Relaxed structures from a DFT study of O at the asymmetric 52.2° grain boundary (3 -4 0)/(2 -11 10) (Σ75) in fcc Cu

They can include metastable forms and reference structures, such as a clean host or a free molecule. Learned potentials proposed many of the starting structures, and made any amorphous part.

A form of the boundary (Cu249O4), relaxed in r2SCAN:
253
Lattice="9.1162 0 -0.0042 2.1037 10.5187 -0.0054 3.6174 1.6497 30.4944" pbc="T T T"
Cu 0 0 0
Cu 9.814 3.501 0.006
Cu 10.508 7.005 -0.008
Cu 6.666 0.488 0.376
Cu 7.362 3.985 0.365
Cu 8.077 7.514 0.35
Cu 4.195 0.972 0.705
Cu 4.901 4.485 0.7
Cu 5.619 8.008 0.716
Cu 1.738 1.46 1.077
Cu 2.454 4.986 1.067
Cu 3.155 8.492 1.054
Cu 9.122 5.47 1.44
Cu 9.821 8.98 1.431
Cu 8.416 1.949 1.472
Cu 5.954 2.436 1.776
Cu 6.667 5.972 1.754
Cu 7.369 9.471 1.805
Cu 3.489 2.933 2.132
Cu 4.22 6.477 2.138
Cu 4.899 9.946 2.134
Cu 1.048 3.434 2.514
Cu 1.761 6.957 2.503
Cu 2.439 10.43 2.524
Cu 8.421 7.443 2.835
Cu 7.009 0.4 2.901
Cu 7.722 3.918 2.862
Cu 5.246 4.421 3.134
Cu 4.536 0.892 3.194
Cu 5.979 7.947 3.239
Cu 2.075 1.371 3.563
Cu 2.82 4.935 3.553
Cu 3.501 8.428 3.578
Cu 8.768 1.862 4.012
Cu 9.5 5.414 3.953
Cu 10.141 8.893 3.958
Cu 6.317 2.362 4.249
Cu 7 5.901 4.188
Cu 7.721 9.367 4.365
Cu 3.836 2.865 4.626
Cu 4.591 6.462 4.664
Cu 5.242 9.848 4.663
Cu 1.403 3.398 5.003
Cu 2.129 6.911 5.031
Cu 2.717 10.321 5.092
Cu 8.693 7.288 5.311
Cu 8.124 3.87 5.354
Cu 7.332 0.329 5.484
Cu 5.582 4.342 5.511
Cu 4.898 0.829 5.615
Cu 2.388 1.277 5.933
Cu 6.313 7.943 5.914
Cu 3.199 4.881 5.992
Cu 3.816 8.392 6.145
Cu 9.089 1.895 6.52
Cu 10.247 8.69 6.478
Cu 10.006 5.484 6.623
Cu 7.194 5.694 6.584
Cu 6.642 2.409 6.701
Cu 7.926 9.56 7.132
Cu 4.809 6.308 7.189
Cu 5.367 9.933 7.311
Cu 2.041 3.208 7.366
Cu 4.753 3.74 7.638
Cu 8.474 7.247 7.724
Cu 11.794 10.024 7.711
O 2.907 1.411 7.832
Cu 8.573 4.067 7.912
Cu 4.879 1.25 7.97
Cu 2.64 7.532 8.067
O 9.094 1.238 8.38
Cu 2.951 5.16 8.431
Cu 6.216 7.983 8.464
Cu 7.18 0.676 8.642
Cu 6.541 5.52 8.853
Cu 6.671 3.074 9.04
Cu 9.774 8.759 9.006
Cu 9.978 6.115 9.219
Cu 1.759 1.197 9.445
Cu 4.166 9.118 9.456
Cu 10.413 3.72 9.57
Cu 4.453 6.656 9.69
Cu 7.536 9.743 9.757
Cu 4.704 4.184 10.006
Cu 7.942 7.21 10.141
Cu 5.108 1.689 10.223
Cu 8.637 2.194 10.349
Cu 8.261 4.662 10.359
Cu 11.171 10.19 10.437
Cu 11.447 7.692 10.574
Cu 2.663 5.243 10.892
Cu 3.015 2.705 11.022
Cu 5.876 8.234 11.031
Cu 5.477 10.698 10.983
Cu 6.192 5.737 11.31
Cu 6.95 0.686 11.397
Cu 6.548 3.229 11.495
Cu 9.348 8.747 11.488
Cu 9.665 6.238 11.731
Cu 10.383 1.223 11.925
Cu 10.011 3.723 11.956
Cu 3.749 9.231 11.995
Cu 4.099 6.761 12.197
Cu 4.425 4.248 12.44
Cu 7.265 9.781 12.443
Cu 4.777 1.743 12.572
Cu 7.599 7.281 12.645
Cu 8.285 2.236 12.938
Cu 7.931 4.771 12.871
Cu 10.756 10.26 12.962
Cu 11.097 7.768 13.094
Cu 11.429 5.277 13.338
Cu 2.655 2.772 13.496
Cu 5.125 10.789 13.504
Cu 5.509 8.303 13.562
Cu 5.839 5.797 13.785
Cu 6.551 0.778 13.979
Cu 6.192 3.286 13.969
Cu 8.996 8.805 14.025
Cu 9.336 6.304 14.23
Cu 9.665 3.79 14.429
Cu 10.033 1.288 14.464
Cu 12.512 9.312 14.511
Cu 3.741 6.819 14.684
Cu 4.074 4.317 14.906
Cu 4.425 1.822 15.021
Cu 6.895 9.845 15.006
Cu 7.244 7.333 15.138
Cu 7.579 4.823 15.359
Cu 7.929 2.31 15.491
Cu 10.398 10.334 15.476
Cu 10.749 7.838 15.59
Cu 11.082 5.336 15.812
Cu 2.311 2.844 15.985
Cu 4.79 10.868 16.033
Cu 5.159 8.366 16.068
Cu 5.487 5.852 16.267
Cu 5.827 3.35 16.472
Cu 8.631 8.869 16.528
Cu 8.272 11.378 16.518
Cu 8.984 6.359 16.712
Cu 9.314 3.852 16.934
Cu 9.698 1.366 16.992
Cu 12.168 9.384 17.001
Cu 3.394 6.878 17.159
Cu 3.726 4.388 17.403
Cu 4.068 1.896 17.535
Cu 6.892 7.384 17.626
Cu 6.538 9.92 17.559
Cu 7.224 4.875 17.852
Cu 10.046 10.412 17.924
Cu 7.558 2.375 18.054
Cu 10.398 7.907 18.056
Cu 10.724 5.394 18.3
Cu 11.074 2.925 18.502
Cu 4.812 8.433 18.54
Cu 4.44 10.932 18.572
Cu 5.158 5.918 18.766
Cu 5.475 3.409 19.009
Cu 8.275 8.927 19.002
Cu 7.873 11.469 19.1
Cu 8.631 6.419 19.187
Cu 9.346 1.457 19.514
Cu 8.947 3.922 19.466
Cu 11.808 9.451 19.475
Cu 12.16 6.913 19.605
Cu 3.376 4.464 19.923
Cu 3.652 1.965 20.06
Cu 6.562 7.494 20.137
Cu 6.186 9.962 20.148
Cu 9.715 10.467 20.274
Cu 6.881 4.946 20.356
Cu 10.119 7.971 20.49
Cu 7.287 2.413 20.739
Cu 10.37 5.5 20.807
Cu 4.41 8.436 20.926
Cu 10.657 3.038 21.041
Cu 13.065 10.959 21.052
Cu 4.845 6.04 21.278
Cu 5.049 3.397 21.491
Cu 8.152 9.082 21.457
Cu 8.282 6.636 21.643
Cu 7.643 11.48 21.855
Cu 8.607 4.173 22.033
Cu 11.872 6.996 22.065
O 5.73 10.918 22.117
Cu 12.183 4.624 22.429
Cu 9.944 10.906 22.526
Cu 6.25 8.088 22.585
O 11.916 10.745 22.665
Cu 3.029 2.132 22.785
Cu 6.349 4.909 22.772
Cu 10.07 8.415 22.858
Cu 12.783 8.947 23.131
Cu 9.457 2.222 23.186
Cu 10.014 5.848 23.307
Cu 6.897 2.596 23.365
Cu 8.182 9.747 23.795
Cu 7.629 6.462 23.912
Cu 4.817 6.671 23.874
Cu 4.576 3.466 24.019
Cu 5.734 10.26 23.977
Cu 11.008 3.764 24.352
Cu 11.624 7.275 24.505
Cu 8.51 4.213 24.582
Cu 12.435 10.879 24.564
Cu 9.925 11.327 24.882
Cu 9.241 7.814 24.985
Cu 7.491 11.827 25.013
Cu 6.699 8.286 25.142
Cu 6.13 4.868 25.186
Cu 12.107 1.834 25.405
Cu 12.695 5.245 25.466
Cu 13.42 8.758 25.494
Cu 9.581 2.308 25.833
Cu 10.232 5.694 25.833
Cu 10.987 9.29 25.871
Cu 7.102 2.789 26.132
Cu 8.506 9.793 26.247
Cu 7.823 6.255 26.309
Cu 4.682 3.263 26.538
Cu 5.323 6.742 26.544
Cu 6.055 10.294 26.484
Cu 11.323 3.727 26.919
Cu 12.003 7.22 26.944
Cu 12.748 10.785 26.933
Cu 8.844 4.208 27.257
Cu 10.287 11.263 27.302
Cu 9.578 7.734 27.362
Cu 7.101 8.238 27.635
Cu 7.814 11.756 27.596
Cu 6.402 4.713 27.661
Cu 12.384 1.726 27.973
Cu 13.062 5.198 27.994
Cu 13.775 8.722 27.982
Cu 9.924 2.209 28.363
Cu 10.603 5.679 28.359
Cu 11.334 9.223 28.365
Cu 7.454 2.685 28.692
Cu 8.157 6.184 28.742
Cu 8.869 9.719 28.721
Cu 6.407 10.206 29.025
Cu 5.002 3.175 29.066
Cu 5.701 6.685 29.056
Cu 11.669 3.664 29.443
Cu 12.369 7.17 29.43
Cu 13.085 10.696 29.419
Cu 9.204 4.147 29.781
Cu 9.922 7.67 29.797
Cu 10.628 11.184 29.792
Cu 6.747 4.642 30.147
Cu 7.461 8.171 30.131
Cu 8.158 11.668 30.121

A form of the boundary (Cu249O4), relaxed in r2SCAN:
253
Lattice="9.1162 0 0.0019 2.1037 10.5187 0.0048 3.772 1.7469 30.4553" pbc="T T T"
Cu 0 0 0
Cu 0.699 3.498 0.005
Cu 8.073 7.511 0.347
Cu 6.663 0.49 0.372
Cu 7.362 3.987 0.366
Cu 4.198 0.977 0.705
Cu 4.904 4.484 0.712
Cu 5.616 8.003 0.716
Cu 1.744 1.46 1.086
Cu 2.451 4.982 1.061
Cu 3.156 8.493 1.052
Cu 9.118 5.467 1.44
Cu 9.819 8.983 1.426
Cu 8.414 1.949 1.466
Cu 5.954 2.442 1.781
Cu 6.663 5.965 1.758
Cu 7.366 9.474 1.8
Cu 3.491 2.934 2.145
Cu 4.217 6.464 2.135
Cu 4.904 9.953 2.134
Cu 1.043 3.427 2.505
Cu 1.755 6.954 2.487
Cu 2.446 10.439 2.522
Cu 8.418 7.444 2.831
Cu 7.008 0.407 2.891
Cu 7.72 3.91 2.868
Cu 4.538 0.903 3.196
Cu 5.248 4.414 3.179
Cu 5.977 7.942 3.233
Cu 2.811 4.924 3.542
Cu 2.085 1.375 3.598
Cu 3.505 8.427 3.554
Cu 10.153 8.908 3.946
Cu 8.761 1.859 4.008
Cu 9.48 5.41 3.951
Cu 7.004 5.887 4.196
Cu 6.307 2.363 4.265
Cu 7.715 9.379 4.338
Cu 4.598 6.437 4.648
Cu 3.842 2.87 4.657
Cu 5.234 9.86 4.652
Cu 1.392 3.388 4.967
Cu 2.124 6.905 4.971
Cu 2.745 10.34 5.088
Cu 8.709 7.333 5.3
Cu 8.107 3.842 5.378
Cu 9.444 10.831 5.468
Cu 4.879 0.812 5.627
Cu 5.589 4.333 5.616
Cu 6.323 7.904 5.854
Cu 2.399 1.28 6.036
Cu 3.201 4.908 5.979
Cu 3.801 8.341 6.078
Cu 9.054 1.879 6.537
Cu 10.319 8.683 6.476
Cu 9.996 5.535 6.563
Cu 7.255 5.721 6.573
Cu 6.584 2.332 6.71
Cu 7.977 9.511 7.072
Cu 4.873 6.282 7.192
Cu 5.367 9.815 7.199
Cu 1.856 3.357 7.322
Cu 4.515 3.427 7.598
Cu 8.545 7.25 7.733
Cu 11.916 10.056 7.659
O 3.004 1.821 7.845
Cu 8.629 4.132 7.924
Cu 4.827 0.997 8.021
Cu 2.744 7.582 8.093
O 9.145 1.218 8.41
Cu 3.023 5.194 8.411
Cu 6.302 8.014 8.463
Cu 7.213 0.707 8.629
Cu 6.639 5.593 8.852
Cu 6.707 3.156 8.961
Cu 9.853 8.788 8.989
Cu 10.075 6.166 9.217
Cu 1.872 1.26 9.402
Cu 4.272 9.193 9.438
Cu 10.486 3.776 9.593
Cu 4.531 6.716 9.678
Cu 7.63 9.765 9.779
Cu 4.789 4.26 9.935
Cu 8.036 7.26 10.147
Cu 5.203 1.763 10.171
Cu 8.691 2.255 10.297
Cu 8.341 4.72 10.355
Cu 11.259 10.257 10.393
Cu 11.537 7.761 10.573
Cu 2.757 5.305 10.874
Cu 3.116 2.771 11.001
Cu 5.957 8.287 11.026
Cu 5.577 10.765 10.952
Cu 6.27 5.796 11.294
Cu 7.027 0.742 11.377
Cu 6.627 3.291 11.448
Cu 9.442 8.808 11.477
Cu 9.759 6.295 11.724
Cu 10.467 1.291 11.884
Cu 10.097 3.781 11.951
Cu 3.836 9.303 11.974
Cu 4.182 6.828 12.185
Cu 4.518 4.31 12.401
Cu 7.35 9.835 12.436
Cu 4.873 1.8 12.538
Cu 7.687 7.34 12.635
Cu 8.365 2.296 12.903
Cu 8.012 4.83 12.851
Cu 10.846 10.325 12.935
Cu 11.185 7.833 13.085
Cu 11.522 5.338 13.318
Cu 2.748 2.831 13.469
Cu 5.593 8.366 13.548
Cu 5.214 10.853 13.477
Cu 5.923 5.859 13.765
Cu 6.277 3.345 13.936
Cu 6.639 0.836 13.958
Cu 9.086 8.867 14.014
Cu 9.426 6.363 14.212
Cu 10.12 1.351 14.437
Cu 9.752 3.85 14.407
Cu 12.598 9.378 14.495
Cu 3.826 6.883 14.668
Cu 4.163 4.376 14.874
Cu 4.513 1.88 14.995
Cu 6.982 9.906 14.992
Cu 7.333 7.395 15.12
Cu 7.665 4.883 15.333
Cu 8.016 2.372 15.461
Cu 10.485 10.398 15.459
Cu 10.835 7.902 15.579
Cu 11.172 5.395 15.786
Cu 2.4 2.9 15.959
Cu 5.246 8.429 16.047
Cu 4.878 10.927 16.016
Cu 5.572 5.915 16.242
Cu 5.912 3.411 16.44
Cu 8.721 8.933 16.518
Cu 8.359 11.442 16.496
Cu 9.076 6.419 16.689
Cu 9.405 3.912 16.905
Cu 9.785 1.425 16.977
Cu 12.25 9.447 16.985
Cu 3.476 6.94 17.136
Cu 3.813 4.446 17.369
Cu 4.153 1.953 17.518
Cu 6.986 7.448 17.603
Cu 6.633 9.982 17.551
Cu 7.311 4.938 17.819
Cu 10.125 10.478 17.916
Cu 7.648 2.444 18.018
Cu 10.48 7.969 18.053
Cu 10.816 5.45 18.268
Cu 11.162 2.975 18.48
Cu 4.901 8.497 18.503
Cu 4.531 10.987 18.57
Cu 5.24 5.983 18.73
Cu 5.557 3.47 18.977
Cu 8.371 8.987 19.005
Cu 7.971 11.536 19.076
Cu 8.728 6.482 19.159
Cu 9.041 3.991 19.427
Cu 9.421 1.513 19.501
Cu 11.882 9.508 19.452
Cu 12.241 6.973 19.579
Cu 3.462 4.517 19.881
Cu 3.739 2.021 20.061
Cu 6.657 7.558 20.099
Cu 6.307 10.023 20.157
Cu 6.962 5.018 20.307
Cu 9.795 10.516 20.282
Cu 10.21 8.019 20.519
Cu 7.368 2.513 20.674
Cu 10.467 5.562 20.776
Cu 4.512 8.502 20.86
Cu 10.726 3.085 21.015
Cu 13.126 11.018 21.052
Cu 4.923 6.113 21.237
Cu 5.145 3.49 21.464
Cu 8.291 9.123 21.492
Cu 8.359 6.686 21.602
Cu 7.785 11.571 21.824
Cu 8.696 4.264 21.991
Cu 11.975 7.084 22.043
O 5.854 11.06 22.044
Cu 12.254 4.696 22.361
Cu 10.171 11.281 22.433
Cu 6.369 8.146 22.53
O 11.994 10.457 22.609
Cu 6.453 5.028 22.721
Cu 3.082 2.223 22.795
Cu 10.484 8.851 22.856
Cu 13.142 8.921 23.132
Cu 9.631 2.463 23.255
Cu 10.125 5.996 23.262
Cu 7.021 2.767 23.382
Cu 8.414 9.946 23.743
Cu 7.743 6.557 23.881
Cu 5.002 6.743 23.891
Cu 5.944 10.399 23.917
Cu 4.679 3.595 23.978
Cu 11.198 3.937 24.376
Cu 12.599 10.998 24.417
Cu 11.797 7.37 24.474
Cu 8.676 4.374 24.599
Cu 9.41 7.945 24.838
Cu 10.12 11.467 24.827
Cu 5.555 1.447 24.986
Cu 6.892 8.436 25.076
Cu 6.289 4.945 25.154
Cu 12.253 1.938 25.366
Cu 12.874 5.373 25.483
Cu 13.606 8.891 25.486
Cu 9.764 2.418 25.802
Cu 10.4 5.842 25.805
Cu 11.156 9.408 25.797
Cu 7.283 2.899 26.116
Cu 8.691 9.915 26.189
Cu 7.995 6.391 26.258
Cu 6.237 10.419 26.446
Cu 4.845 3.371 26.508
Cu 5.519 6.868 26.503
Cu 11.493 3.851 26.9
Cu 12.188 7.354 26.912
Cu 12.913 10.903 26.856
Cu 9.021 4.337 27.22
Cu 9.75 7.864 27.275
Cu 10.46 11.375 27.258
Cu 6.58 4.834 27.623
Cu 7.279 8.369 27.586
Cu 7.99 11.871 27.563
Cu 12.553 1.839 27.932
Cu 13.955 8.851 27.949
Cu 13.244 5.324 27.967
Cu 10.095 2.325 28.319
Cu 10.781 5.814 28.319
Cu 11.508 9.345 28.309
Cu 7.632 2.804 28.654
Cu 8.336 6.313 28.696
Cu 9.044 9.836 28.673
Cu 5.179 3.295 29.028
Cu 5.88 6.812 29.013
Cu 6.584 10.329 28.988
Cu 11.843 3.785 29.402
Cu 12.548 7.296 29.393
Cu 13.254 10.818 29.368
Cu 9.382 4.275 29.738
Cu 10.094 7.794 29.741
Cu 10.8 11.301 29.749
Cu 6.926 4.767 30.107
Cu 7.636 8.291 30.088
Cu 8.335 11.789 30.082
Cu 5.183 8.78 30.447

A form of the boundary (Cu247O4), relaxed in r2SCAN:
251
Lattice="9.1162 0 0.0088 2.1037 10.5187 -0.0002 3.8099 1.1689 30.2488" pbc="T T T"
Cu 0 0 0
Cu 1.412 7.018 0.006
Cu 6.658 0.488 0.343
Cu 7.355 3.99 0.349
Cu 8.069 7.517 0.327
Cu 4.201 0.973 0.728
Cu 4.903 4.48 0.723
Cu 5.622 8.01 0.725
Cu 1.746 1.46 1.095
Cu 2.456 4.98 1.069
Cu 3.167 8.494 1.084
Cu 8.405 1.951 1.419
Cu 9.12 5.477 1.427
Cu 9.819 8.981 1.408
Cu 5.949 2.438 1.776
Cu 6.66 5.968 1.752
Cu 7.366 9.48 1.792
Cu 4.221 6.469 2.144
Cu 3.495 2.921 2.18
Cu 4.917 9.961 2.177
Cu 1.046 3.427 2.475
Cu 1.767 6.963 2.507
Cu 2.449 10.438 2.508
Cu 7.717 3.915 2.836
Cu 8.413 7.452 2.815
Cu 7.002 0.409 2.857
Cu 5.243 4.407 3.194
Cu 5.981 7.954 3.24
Cu 4.555 0.901 3.261
Cu 2.813 4.928 3.543
Cu 2.093 1.357 3.615
Cu 3.53 8.439 3.598
Cu 8.752 1.86 3.916
Cu 9.496 5.416 3.926
Cu 10.16 8.914 3.914
Cu 7.003 5.883 4.19
Cu 6.296 2.372 4.26
Cu 7.711 9.417 4.339
Cu 4.589 6.423 4.637
Cu 3.83 2.831 4.704
Cu 5.296 9.897 4.736
Cu 1.393 3.351 4.908
Cu 2.141 6.938 5.037
Cu 2.776 10.341 5.046
Cu 8.119 3.86 5.315
Cu 8.736 7.35 5.264
Cu 7.324 0.349 5.388
Cu 5.565 4.33 5.649
Cu 6.321 7.873 5.799
Cu 4.897 0.883 5.871
Cu 3.152 4.882 5.957
Cu 3.92 8.373 6.13
Cu 2.433 1.245 6.172
Cu 9.087 1.811 6.419
Cu 10.349 8.785 6.44
Cu 9.918 5.453 6.493
Cu 7.277 5.736 6.572
Cu 6.67 2.427 6.687
Cu 7.946 9.373 6.912
Cu 4.853 6.225 7.128
Cu 1.76 3.273 7.233
Cu 4.239 2.934 7.256
Cu 5.568 9.907 7.419
Cu 2.961 10.051 7.545
Cu 8.675 7.21 7.686
Cu 7.559 0.34 7.85
Cu 8.539 3.917 7.839
Cu 2.622 7.217 7.815
Cu 6.354 7.72 8.341
Cu 3.126 4.878 8.359
Cu 6.548 5.145 8.734
Cu 2.176 1.197 8.823
O 9.299 0.807 8.922
Cu 4.539 1.22 8.941
Cu 6.797 2.656 9.042
Cu 10.022 8.581 8.954
Cu 10.091 5.857 9.1
Cu 4.258 8.819 9.251
O 6.375 0.73 9.413
Cu 10.5 3.497 9.5
Cu 4.558 6.392 9.589
Cu 7.677 9.406 9.608
Cu 4.799 3.799 9.774
Cu 8.047 6.939 10.034
Cu 8.341 4.427 10.267
Cu 8.82 2.009 10.408
Cu 11.393 9.989 10.367
Cu 11.589 7.449 10.453
Cu 3.136 2.409 10.821
Cu 2.808 4.98 10.781
Cu 5.537 10.447 10.755
Cu 5.974 7.984 10.894
Cu 6.265 5.465 11.172
Cu 7.005 0.499 11.301
Cu 6.628 3.006 11.417
Cu 9.474 8.511 11.376
Cu 9.799 5.992 11.602
Cu 10.554 0.996 11.893
Cu 10.155 3.503 11.884
Cu 3.879 8.979 11.893
Cu 4.213 6.52 12.084
Cu 4.873 1.485 12.318
Cu 4.529 3.99 12.281
Cu 7.363 9.518 12.306
Cu 7.707 7.02 12.515
Cu 8.047 4.536 12.758
Cu 10.866 10.039 12.83
Cu 8.401 2.012 12.855
Cu 11.211 7.536 12.972
Cu 11.56 5.05 13.225
Cu 2.804 2.531 13.349
Cu 5.275 10.537 13.348
Cu 5.629 8.053 13.436
Cu 5.944 5.548 13.659
Cu 6.643 0.54 13.826
Cu 6.281 3.037 13.84
Cu 9.115 8.565 13.901
Cu 9.458 6.066 14.101
Cu 9.795 3.559 14.324
Cu 10.158 1.059 14.375
Cu 12.617 9.084 14.395
Cu 3.856 6.587 14.555
Cu 4.189 4.078 14.777
Cu 4.553 1.568 14.878
Cu 7.021 9.597 14.879
Cu 7.367 7.095 15.016
Cu 7.692 4.586 15.229
Cu 8.039 2.084 15.366
Cu 10.506 10.113 15.368
Cu 10.87 7.603 15.468
Cu 11.203 5.095 15.69
Cu 2.442 2.597 15.85
Cu 5.265 8.123 15.922
Cu 4.901 10.622 15.87
Cu 5.601 5.615 16.144
Cu 5.944 3.116 16.344
Cu 8.778 8.645 16.405
Cu 8.416 11.141 16.42
Cu 9.115 6.133 16.587
Cu 9.43 3.628 16.809
Cu 9.785 1.144 16.897
Cu 12.255 9.15 16.896
Cu 3.499 6.632 17.021
Cu 3.848 4.145 17.273
Cu 4.193 1.642 17.416
Cu 6.658 9.67 17.391
Cu 7.012 7.145 17.487
Cu 7.352 4.661 17.73
Cu 7.696 2.163 17.94
Cu 10.186 10.196 17.928
Cu 10.531 7.692 17.964
Cu 10.846 5.162 18.162
Cu 11.18 2.702 18.352
Cu 4.904 8.178 18.361
Cu 4.505 10.686 18.352
Cu 5.26 5.689 18.643
Cu 8.431 8.675 18.829
Cu 5.585 3.17 18.869
Cu 8.054 11.182 18.945
Cu 8.795 6.217 19.073
Cu 9.085 3.697 19.351
Cu 11.923 9.272 19.425
Cu 9.522 1.234 19.49
Cu 12.251 6.701 19.465
Cu 3.47 4.232 19.792
Cu 6.239 9.673 19.837
Cu 3.666 1.692 19.878
Cu 6.718 7.255 19.978
Cu 7.012 4.743 20.212
Cu 10.26 7.882 20.471
Cu 7.382 2.275 20.637
Cu 10.501 5.289 20.656
Cu 4.559 8.185 20.745
O 8.684 10.951 20.832
Cu 10.802 2.862 20.994
Cu 4.968 5.825 21.146
Cu 8.262 9.025 21.204
Cu 5.037 3.101 21.292
Cu 10.52 10.461 21.304
O 5.76 10.874 21.323
Cu 12.883 10.485 21.422
Cu 8.511 6.536 21.511
Cu 8.705 3.962 21.904
Cu 11.933 6.804 21.886
Cu 12.437 4.464 22.43
Cu 6.52 7.765 22.406
Cu 7.5 11.341 22.395
Cu 6.384 4.471 22.559
Cu 12.098 1.63 22.7
Cu 9.491 1.775 22.826
Cu 13.299 8.408 23.012
Cu 10.82 8.747 22.989
Cu 10.206 5.456 23.118
Cu 7.113 2.308 23.334
Cu 8.389 9.254 23.558
Cu 7.782 5.945 23.673
Cu 4.711 2.896 23.805
Cu 5.141 6.228 23.752
Cu 5.972 9.871 23.826
Cu 11.14 3.308 24.115
Cu 12.626 10.436 24.074
Cu 11.907 6.799 24.289
Cu 8.738 3.809 24.447
Cu 10.162 10.798 24.374
Cu 9.494 7.352 24.596
Cu 6.94 7.821 24.931
Cu 7.736 11.332 24.857
Cu 6.323 4.331 24.982
Cu 12.283 1.341 25.199
Cu 12.918 4.744 25.209
Cu 13.666 8.33 25.337
Cu 9.763 1.785 25.509
Cu 11.229 8.851 25.541
Cu 10.47 5.258 25.608
Cu 7.348 2.265 25.907
Cu 8.763 9.309 25.985
Cu 8.056 5.799 26.055
Cu 4.899 2.768 26.331
Cu 5.563 6.265 26.319
Cu 6.307 9.821 26.329
Cu 11.529 3.242 26.647
Cu 12.967 10.324 26.63
Cu 12.246 6.754 26.702
Cu 9.078 3.727 27.005
Cu 10.504 10.78 26.984
Cu 9.817 7.274 27.052
Cu 6.646 4.23 27.43
Cu 7.342 7.766 27.41
Cu 8.057 11.273 27.388
Cu 12.61 1.244 27.737
Cu 13.292 4.719 27.739
Cu 14.013 8.254 27.77
Cu 10.142 1.72 28.068
Cu 10.838 5.212 28.101
Cu 11.565 8.76 28.065
Cu 7.693 2.202 28.453
Cu 8.399 5.713 28.493
Cu 9.111 9.243 28.469
Cu 5.24 2.7 28.837
Cu 5.939 6.204 28.818
Cu 6.654 9.73 28.826
Cu 13.313 10.221 29.15
Cu 11.892 3.187 29.161
Cu 12.603 6.701 29.176
Cu 9.437 3.672 29.52
Cu 10.156 7.201 29.522
Cu 10.858 10.708 29.517
Cu 6.99 4.165 29.918
Cu 7.704 7.691 29.896
Cu 8.401 11.194 29.902
Cu 4.531 4.664 30.231

The guest in the perfect crystal (Cu144O), relaxed in r2SCAN:
145
Lattice="13.1378 0 0 0.2433 13.1355 0 6.0823 -6.6827 9.5367" pbc="T T T"
Cu 13.358 13.097 0.001
Cu 8.52 11.758 0.13
Cu 10.941 12.434 0.068
Cu 6.093 11.077 0.197
Cu 1.213 9.694 0.333
Cu 3.651 10.398 0.261
Cu 11.92 9.013 0.403
Cu 7.055 7.665 0.526
Cu 9.486 8.34 0.463
Cu 4.631 6.992 0.597
Cu 12.873 5.624 0.745
Cu 2.201 6.326 0.68
Cu 10.45 4.923 0.795
Cu 5.629 3.559 0.926
Cu 8.032 4.237 0.857
Cu 11.403 1.48 1.124
Cu 3.284 2.911 1.111
Cu 9 0.8 1.189
Cu 13.748 2.153 1.187
Cu 4.159 -0.584 1.34
Cu 6.582 0.113 1.259
Cu 1.937 11.852 1.41
Cu 10.218 10.507 1.521
Cu 12.645 11.18 1.463
Cu 7.788 9.832 1.585
Cu 2.922 8.478 1.73
Cu 5.353 9.159 1.65
Cu 13.62 7.783 1.802
Cu 8.755 6.412 1.915
Cu 11.186 7.095 1.858
Cu 6.33 5.733 1.981
Cu 14.594 4.378 2.148
Cu 3.905 5.074 2.071
Cu 9.725 2.984 2.245
Cu 12.141 3.69 2.199
Cu 7.307 2.294 2.313
Cu 4.891 1.595 2.401
Cu 13.128 0.21 2.536
Cu 2.439 0.908 2.481
Cu 8.276 -1.132 2.641
Cu 10.702 -0.453 2.58
Cu 5.845 -1.814 2.716
Cu 3.65 10.636 2.79
Cu 11.915 9.264 2.925
Cu 14.351 9.946 2.862
Cu 7.053 7.903 3.036
Cu 9.487 8.581 2.972
Cu 4.625 7.23 3.12
Cu 15.327 6.545 3.193
Cu 10.453 5.162 3.308
Cu 12.89 5.85 3.254
Cu 5.596 3.787 3.438
Cu 8.024 4.472 3.365
Cu 3.166 3.108 3.545
Cu 11.439 1.735 3.634
Cu 13.869 2.424 3.61
Cu 9.011 1.048 3.696
Cu 4.14 -0.328 3.848
Cu 6.579 0.36 3.772
Cu 14.838 -1.015 3.92
Cu 9.974 -2.374 4.032
Cu 12.402 -1.699 3.983
Cu 7.786 10.08 4.093
Cu 5.35 9.397 4.167
Cu 13.622 8.021 4.318
Cu 16.057 8.71 4.252
Cu 8.755 6.641 4.422
Cu 11.193 7.33 4.367
Cu 6.323 5.958 4.489
Cu 14.603 4.605 4.649
Cu 3.898 5.287 4.581
Cu 12.166 3.916 4.704
Cu 7.301 2.536 4.819
Cu 9.736 3.225 4.753
Cu 4.871 1.848 4.904
Cu 13.141 0.484 5.039
Cu 15.573 1.166 4.978
Cu 10.713 -0.191 5.088
Cu 5.837 -1.562 5.223
Cu 8.277 -0.875 5.151
Cu 16.536 -2.25 5.299
Cu 11.676 -3.625 5.437
Cu 14.104 -2.938 5.375
Cu 7.054 8.138 5.526
Cu 9.489 8.821 5.461
Cu 4.625 7.458 5.633
Cu 15.335 6.774 5.706
Cu 10.468 5.396 5.817
Cu 12.906 6.084 5.763
Cu 8.031 4.701 5.878
Cu 16.306 3.343 6.035
Cu 5.595 4.016 5.951
Cu 11.443 1.981 6.146
Cu 13.872 2.665 6.098
Cu 9.008 1.299 6.209
Cu 6.571 0.61 6.281
Cu 14.839 -0.758 6.429
Cu 17.27 -0.075 6.355
Cu 9.987 -2.1 6.535
Cu 12.413 -1.437 6.491
Cu 7.538 -2.799 6.59
Cu 5.086 -3.485 6.67
Cu 15.808 -4.184 6.758
Cu 13.633 8.261 6.825
Cu 8.764 6.867 6.923
Cu 11.217 7.556 6.872
Cu 6.316 6.171 7
Cu 17.029 5.513 7.09
Cu 12.173 4.15 7.213
Cu 14.603 4.834 7.155
Cu 7.298 2.767 7.341
Cu 9.739 3.463 7.269
Cu 4.867 2.087 7.42
Cu 13.14 0.738 7.55
Cu 15.57 1.413 7.486
Cu 10.714 0.065 7.608
Cu 5.819 -1.306 7.73
Cu 8.284 -0.607 7.66
Cu 16.533 -2.002 7.812
Cu 9.367 -4.043 7.884
Cu 11.712 -3.37 7.947
Cu 14.115 -2.69 7.882
Cu 6.694 -4.801 7.959
Cu 17.486 -5.449 8.145
Cu 15.326 7.009 8.213
Cu 10.486 5.622 8.326
Cu 12.908 6.322 8.276
Cu 8.02 4.92 8.391
Cu 16.303 3.581 8.545
Cu 18.727 4.254 8.474
Cu 13.873 2.906 8.608
Cu 9.007 1.552 8.738
Cu 11.438 2.232 8.668
Cu 6.57 0.847 8.81
Cu 14.838 -0.513 8.941
Cu 17.265 0.169 8.874
Cu 12.417 -1.189 9.003
Cu 7.501 -2.4 9.125
Cu 10 -1.852 9.07
Cu 18.214 -3.245 9.202
Cu 13.393 -4.63 9.337
O 8.03 -4.286 9.304
Cu 15.805 -3.942 9.27
Cu 10.983 -5.328 9.406
Cu 8.559 -6.173 9.483
